Relaxed structures from a DFT study of Ir(C2H4)2(acac) adsorbed on Ir(211)

They can include metastable forms and reference structures, such as a clean host or a free molecule. Learned potentials proposed many of the starting structures, and made any amorphous part.

A slab (C9H15Ir121O2), relaxed in rev-vdW-DF2 with the first 60 atoms held:
147
Lattice="13.643 0 0 -2.7286 13.3674 0 0 0 25" pbc="T T F"
Ir 6.822 0 6
Ir -0.273 1.337 6
Ir 6.276 2.674 6
Ir -0.819 4.01 6
Ir 5.73 5.347 6
Ir -1.364 6.684 6
Ir 5.184 8.02 6
Ir -1.91 9.357 6
Ir 4.639 10.694 6
Ir -2.456 12.031 6
Ir 2.183 0.446 6.788
Ir 8.732 1.782 6.788
Ir 1.637 3.119 6.788
Ir 8.186 4.456 6.788
Ir 1.091 5.792 6.788
Ir 7.64 7.129 6.788
Ir 0.546 8.466 6.788
Ir 7.094 9.803 6.788
Ir 0 11.139 6.788
Ir 6.549 12.476 6.788
Ir 11.187 0.891 7.575
Ir 4.093 2.228 7.575
Ir 10.642 3.565 7.575
Ir 3.547 4.901 7.575
Ir 10.096 6.238 7.575
Ir 3.002 7.575 7.575
Ir 9.55 8.912 7.575
Ir 2.456 10.248 7.575
Ir 9.004 11.585 7.575
Ir 1.91 12.922 7.575
Ir 0 0 8.363
Ir 6.549 1.337 8.363
Ir -0.546 2.674 8.363
Ir 6.003 4.01 8.363
Ir -1.091 5.347 8.363
Ir 5.457 6.684 8.363
Ir -1.637 8.02 8.363
Ir 4.912 9.357 8.363
Ir -2.183 10.694 8.363
Ir 4.366 12.031 8.363
Ir 9.004 0.446 9.151
Ir 1.91 1.782 9.151
Ir 8.459 3.119 9.151
Ir 1.364 4.456 9.151
Ir 7.913 5.792 9.151
Ir 0.819 7.129 9.151
Ir 7.367 8.466 9.151
Ir 0.273 9.803 9.151
Ir 6.822 11.139 9.151
Ir -0.273 12.476 9.151
Ir 4.366 0.891 9.938
Ir 10.914 2.228 9.938
Ir 3.82 3.565 9.938
Ir 10.369 4.901 9.938
Ir 3.274 6.238 9.938
Ir 9.823 7.575 9.938
Ir 2.729 8.912 9.938
Ir 9.277 10.248 9.938
Ir 2.183 11.585 9.938
Ir 8.732 12.922 9.938
Ir 6.799 0.001 10.722
Ir 13.344 1.332 10.72
Ir 6.254 2.668 10.718
Ir 12.793 4.001 10.725
Ir 5.706 5.342 10.719
Ir 12.252 6.679 10.722
Ir 5.162 8.016 10.716
Ir 11.705 9.354 10.724
Ir 4.613 10.691 10.716
Ir 11.16 12.025 10.72
Ir 7.064 9.799 11.443
Ir 6.515 12.472 11.447
Ir 2.146 0.437 11.456
Ir 8.701 1.786 11.472
Ir 1.605 3.111 11.457
Ir 8.151 4.446 11.476
Ir 1.057 5.787 11.454
Ir 7.613 7.108 11.477
Ir 0.506 8.459 11.457
Ir -0.04 11.132 11.456
Ir 11.189 0.914 12.277
Ir 4.099 2.227 12.26
Ir 10.643 3.564 12.319
Ir 3.552 4.903 12.26
Ir 10.098 6.233 12.283
Ir 3.004 7.576 12.259
Ir 9.562 8.886 12.286
Ir 2.458 10.251 12.258
Ir 9.008 11.59 12.258
Ir 1.916 12.925 12.261
Ir 13.64 0.004 13.142
Ir -0.531 2.674 13.128
Ir 5.983 4.006 13.128
Ir -1.07 5.35 13.117
Ir 5.44 6.689 13.135
Ir 12.002 8.02 13.141
Ir 4.892 9.36 13.137
Ir 11.455 10.691 13.145
Ir 4.348 12.03 13.143
Ir 6.548 1.345 13.155
Ir 8.971 0.411 13.762
Ir 1.896 1.778 13.784
Ir 8.421 3.125 13.84
Ir 1.354 4.455 13.784
Ir 7.864 5.787 13.79
Ir 0.808 7.127 13.782
Ir 7.315 8.504 13.754
Ir 0.252 9.8 13.783
Ir 6.778 11.135 13.773
Ir -0.292 12.473 13.782
Ir 4.266 0.871 14.506
Ir 3.724 3.545 14.505
Ir 10.354 4.892 14.531
Ir 3.178 6.22 14.506
Ir 2.628 8.894 14.504
Ir 9.16 10.264 14.492
Ir 2.079 11.564 14.504
Ir 8.634 12.862 14.491
Ir 10.831 2.182 14.56
Ir 9.737 7.597 14.606
O 7.615 5.572 16.1
H 11.211 1.881 16.26
H 5.787 7.286 16.277
H 6.325 3.054 16.487
Ir 8.877 3.904 16.545
O 10.591 5.417 16.516
C 7.858 6.787 16.546
C 10.451 6.79 16.531
H -1.081 7.167 16.51
C 10.054 2.092 16.634
H 9.458 1.179 16.709
C 9.141 7.382 16.729
C 6.632 7.555 16.929
H 6.793 8.641 16.904
H 11.582 8.564 17.027
C 11.675 7.471 17.084
C 7.172 2.852 17.153
H 9.123 8.36 17.217
H 7.343 1.783 17.324
C 10.172 2.899 17.817
H 11.059 3.526 17.959
H 6.361 7.264 17.961
H 11.82 7.167 18.135
C 7.504 3.804 18.178
H 6.911 4.718 18.256
H 9.728 2.513 18.739
H 7.929 3.468 19.126

A slab (C9H15Ir121O2), relaxed in rev-vdW-DF2 with the first 60 atoms held:
147
Lattice="13.643 0 0 -2.7286 13.3674 0 0 0 25" pbc="T T F"
Ir 6.822 0 6
Ir -0.273 1.337 6
Ir 6.276 2.674 6
Ir -0.819 4.01 6
Ir 5.73 5.347 6
Ir -1.364 6.684 6
Ir 5.184 8.02 6
Ir -1.91 9.357 6
Ir 4.639 10.694 6
Ir -2.456 12.031 6
Ir 2.183 0.446 6.788
Ir 8.732 1.782 6.788
Ir 1.637 3.119 6.788
Ir 8.186 4.456 6.788
Ir 1.091 5.792 6.788
Ir 7.64 7.129 6.788
Ir 0.546 8.466 6.788
Ir 7.094 9.803 6.788
Ir 0 11.139 6.788
Ir 6.549 12.476 6.788
Ir 11.187 0.891 7.575
Ir 4.093 2.228 7.575
Ir 10.642 3.565 7.575
Ir 3.547 4.901 7.575
Ir 10.096 6.238 7.575
Ir 3.002 7.575 7.575
Ir 9.55 8.912 7.575
Ir 2.456 10.248 7.575
Ir 9.004 11.585 7.575
Ir 1.91 12.922 7.575
Ir 0 0 8.363
Ir 6.549 1.337 8.363
Ir -0.546 2.674 8.363
Ir 6.003 4.01 8.363
Ir -1.091 5.347 8.363
Ir 5.457 6.684 8.363
Ir -1.637 8.02 8.363
Ir 4.912 9.357 8.363
Ir -2.183 10.694 8.363
Ir 4.366 12.031 8.363
Ir 9.004 0.446 9.151
Ir 1.91 1.782 9.151
Ir 8.459 3.119 9.151
Ir 1.364 4.456 9.151
Ir 7.913 5.792 9.151
Ir 0.819 7.129 9.151
Ir 7.367 8.466 9.151
Ir 0.273 9.803 9.151
Ir 6.822 11.139 9.151
Ir -0.273 12.476 9.151
Ir 4.366 0.891 9.938
Ir 10.914 2.228 9.938
Ir 3.82 3.565 9.938
Ir 10.369 4.901 9.938
Ir 3.274 6.238 9.938
Ir 9.823 7.575 9.938
Ir 2.729 8.912 9.938
Ir 9.277 10.248 9.938
Ir 2.183 11.585 9.938
Ir 8.732 12.922 9.938
Ir 13.35 1.333 10.722
Ir 6.253 2.671 10.718
Ir 12.802 4.005 10.722
Ir 5.705 5.344 10.719
Ir 12.253 6.68 10.719
Ir 5.157 8.014 10.718
Ir 11.711 9.356 10.722
Ir 4.606 10.684 10.718
Ir 11.165 12.03 10.722
Ir 4.064 13.363 10.716
Ir 2.149 0.45 11.491
Ir 8.69 1.775 11.459
Ir 1.608 3.104 11.48
Ir 8.147 4.449 11.46
Ir 1.058 5.783 11.453
Ir 7.602 7.121 11.456
Ir 0.514 8.463 11.452
Ir 7.058 9.794 11.455
Ir -0.025 11.146 11.455
Ir 6.506 12.469 11.464
Ir 11.193 0.893 12.261
Ir 4.081 2.237 12.263
Ir 10.645 3.566 12.261
Ir 3.549 4.898 12.251
Ir 10.101 6.239 12.262
Ir 3.003 7.581 12.263
Ir 9.556 8.912 12.26
Ir 2.456 10.268 12.275
Ir 9.01 11.585 12.259
Ir 1.913 12.955 12.305
Ir 6.543 1.343 13.144
Ir 13.086 2.673 13.139
Ir 5.989 4.011 13.133
Ir 12.543 5.352 13.145
Ir 5.447 6.68 13.141
Ir 11.997 8.022 13.138
Ir 4.908 9.359 13.147
Ir 4.369 12.025 13.096
Ir 10.904 13.359 13.124
Ir -2.182 10.696 13.156
Ir 8.988 0.448 13.786
Ir 8.439 3.118 13.785
Ir 1.338 4.481 13.766
Ir 7.893 5.79 13.783
Ir 0.782 7.124 13.778
Ir 7.346 8.462 13.78
Ir 0.254 9.794 13.776
Ir 6.808 11.131 13.784
Ir -0.284 12.457 13.777
Ir 1.859 1.781 13.891
Ir 10.806 2.213 14.502
Ir 10.265 4.883 14.505
Ir 3.17 6.235 14.497
Ir 9.717 7.556 14.503
Ir 2.623 8.864 14.497
Ir 9.178 10.226 14.502
Ir 8.621 12.894 14.502
Ir 4.363 0.866 14.563
Ir 3.734 3.58 14.563
Ir 2.097 11.512 14.602
H 3.864 11.911 15.626
C 1.787 2.097 16.078
H 1.018 2.868 16.208
H 12.89 1.437 16.397
C 3.152 2.659 16.403
O 4.183 1.71 16.465
C 1.311 0.825 16.585
C 3.277 11.89 16.606
H 10.411 13.054 16.749
H 6.421 0.661 16.797
Ir 1.319 12.819 16.806
O -0.725 13.148 16.818
C -0.139 0.707 16.945
H 3.379 10.951 17.153
C 3.325 13.134 17.313
H 2.46 4.377 17.518
C 3.214 3.583 17.604
H 4.207 4.043 17.687
H -0.248 10.837 17.655
H 1.488 10.322 17.949
H 13.398 0.906 18.027
C 0.76 11.138 17.956
H 3.511 13.111 18.39
H 3.018 3.003 18.526
C 0.933 12.249 18.841
H 0.054 12.772 19.227
H 1.81 12.292 19.491

A slab (C9H15Ir121O2), relaxed in rev-vdW-DF2 with the first 60 atoms held:
147
Lattice="13.643 0 0 -2.7286 13.3674 0 0 0 25" pbc="T T F"
Ir 6.822 0 6
Ir -0.273 1.337 6
Ir 6.276 2.674 6
Ir -0.819 4.01 6
Ir 5.73 5.347 6
Ir -1.364 6.684 6
Ir 5.184 8.02 6
Ir -1.91 9.357 6
Ir 4.639 10.694 6
Ir -2.456 12.031 6
Ir 2.183 0.446 6.788
Ir 8.732 1.782 6.788
Ir 1.637 3.119 6.788
Ir 8.186 4.456 6.788
Ir 1.091 5.792 6.788
Ir 7.64 7.129 6.788
Ir 0.546 8.466 6.788
Ir 7.094 9.803 6.788
Ir 0 11.139 6.788
Ir 6.549 12.476 6.788
Ir 11.187 0.891 7.575
Ir 4.093 2.228 7.575
Ir 10.642 3.565 7.575
Ir 3.547 4.901 7.575
Ir 10.096 6.238 7.575
Ir 3.002 7.575 7.575
Ir 9.55 8.912 7.575
Ir 2.456 10.248 7.575
Ir 9.004 11.585 7.575
Ir 1.91 12.922 7.575
Ir 0 0 8.363
Ir 6.549 1.337 8.363
Ir -0.546 2.674 8.363
Ir 6.003 4.01 8.363
Ir -1.091 5.347 8.363
Ir 5.457 6.684 8.363
Ir -1.637 8.02 8.363
Ir 4.912 9.357 8.363
Ir -2.183 10.694 8.363
Ir 4.366 12.031 8.363
Ir 9.004 0.446 9.151
Ir 1.91 1.782 9.151
Ir 8.459 3.119 9.151
Ir 1.364 4.456 9.151
Ir 7.913 5.792 9.151
Ir 0.819 7.129 9.151
Ir 7.367 8.466 9.151
Ir 0.273 9.803 9.151
Ir 6.822 11.139 9.151
Ir -0.273 12.476 9.151
Ir 4.366 0.891 9.938
Ir 10.914 2.228 9.938
Ir 3.82 3.565 9.938
Ir 10.369 4.901 9.938
Ir 3.274 6.238 9.938
Ir 9.823 7.575 9.938
Ir 2.729 8.912 9.938
Ir 9.277 10.248 9.938
Ir 2.183 11.585 9.938
Ir 8.732 12.922 9.938
Ir 13.35 1.328 10.722
Ir 6.248 2.67 10.722
Ir 12.8 4.003 10.715
Ir 5.702 5.346 10.718
Ir 12.254 6.68 10.72
Ir 5.156 8.017 10.726
Ir 11.714 9.357 10.72
Ir 4.613 10.688 10.72
Ir 11.166 12.024 10.725
Ir 4.065 13.361 10.716
Ir 1.608 3.11 11.449
Ir 2.155 0.429 11.469
Ir 8.689 1.775 11.463
Ir 8.147 4.449 11.454
Ir 1.057 5.792 11.451
Ir 7.6 7.124 11.456
Ir 0.517 8.464 11.466
Ir 7.063 9.797 11.454
Ir -0.029 11.134 11.486
Ir 6.516 12.468 11.456
Ir 11.194 0.892 12.261
Ir 4.105 2.207 12.28
Ir 10.646 3.566 12.258
Ir 3.549 4.907 12.257
Ir 10.097 6.239 12.258
Ir 3.006 7.607 12.287
Ir 9.555 8.913 12.262
Ir 2.44 10.25 12.27
Ir 9.011 11.588 12.262
Ir 1.915 12.925 12.305
Ir 6.545 1.34 13.132
Ir 13.087 2.666 13.141
Ir 5.997 4.012 13.146
Ir 12.533 5.337 13.141
Ir 5.447 6.691 13.144
Ir 11.992 8.015 13.118
Ir 4.911 9.363 13.137
Ir 11.457 10.695 13.145
Ir 4.387 12.038 13.117
Ir -2.723 13.361 13.152
Ir 8.997 0.443 13.782
Ir 1.874 1.803 13.773
Ir 8.439 3.119 13.783
Ir 1.318 4.445 13.774
Ir 7.889 5.788 13.78
Ir 0.784 7.082 13.759
Ir 7.347 8.466 13.784
Ir 6.81 11.14 13.784
Ir -0.28 12.467 13.799
Ir 0.211 9.769 13.89
Ir 10.813 2.209 14.505
Ir 3.702 3.592 14.485
Ir 10.262 4.884 14.502
Ir 3.166 6.188 14.495
Ir 9.711 7.551 14.503
Ir 9.179 10.228 14.506
Ir 2.198 11.569 14.524
Ir 8.639 12.902 14.507
Ir 4.293 0.89 14.584
Ir 2.621 8.866 14.581
C 0.125 9.567 16.118
H 5.137 1.702 16.203
H -0.732 7.56 16.154
H 11.709 8.882 16.214
C 1.509 9.03 16.425
O 2.663 11.174 16.478
H -1.96 12.743 16.532
C -0.938 8.564 16.554
C 2.698 9.81 16.611
O -0.252 10.789 16.622
Ir 0.7 12.514 16.595
H 1.471 1.056 16.762
C 4.322 1.189 16.83
H 1.506 8.055 16.924
H 4.799 9.722 17.039
C -1.191 13.359 17.01
H 3.586 1.906 17.203
H 3.893 8.252 17.501
C 3.853 9.347 17.455
H 3.119 13.159 17.501
C 4.861 0.206 17.726
H -0.94 8.517 17.658
C -0.614 12.933 18.244
H 3.741 9.749 18.477
H -0.938 11.994 18.698
H 4.617 0.262 18.789
H 2.505 0.309 18.944
